Relaxed structures from a DFT study of gaseous LaCp; name: (cyclopentadienyl)lanthanum

They can include metastable forms and fragments. An ion may have rearranged or come apart. Learned potentials proposed many of the starting structures.

The neutral form of LaCp (5 C, 5 H and 1 La atoms, singlet), relaxed in ωB97X-D3(BJ):
11
pbc="F F F"
La -1.958 -0.909 -0.575
C 0.585 -0.021 -1.072
C -0.087 1.096 -0.534
C -0.373 0.823 0.821
C 0.123 -0.465 1.121
C 0.716 -0.987 -0.051
H 0.94 -0.119 -2.089
H -0.339 2.002 -1.067
H -0.876 1.488 1.509
H 0.073 -0.957 2.082
H 1.196 -1.951 -0.146

The cation of LaCp (5 C, 5 H and 1 La atoms, charge +1, doublet), relaxed in ωB97X-D3(BJ):
11
pbc="F F F"
La -1.892 -0.903 -0.543
C 0.568 -0.026 -1.082
C -0.094 1.095 -0.538
C -0.392 0.82 0.815
C 0.09 -0.48 1.116
C 0.686 -1.006 -0.063
H 0.949 -0.109 -2.091
H -0.321 2.014 -1.063
H -0.867 1.5 1.51
H 0.074 -0.954 2.088
H 1.2 -1.953 -0.15

The anion of LaCp (5 C, 5 H and 1 La atoms, charge -1, doublet), relaxed in ωB97X-D3(BJ):
11
pbc="F F F"
La -1.995 -0.916 -0.545
C 0.165 -0.48 1.113
C 0.764 -0.958 -0.072
C 0.587 0.011 -1.077
C -0.125 1.098 -0.522
C -0.388 0.797 0.839
H 0.135 -0.998 2.061
H 1.246 -1.918 -0.197
H 0.913 -0.076 -2.105
H -0.41 2.002 -1.043
H -0.892 1.438 1.548
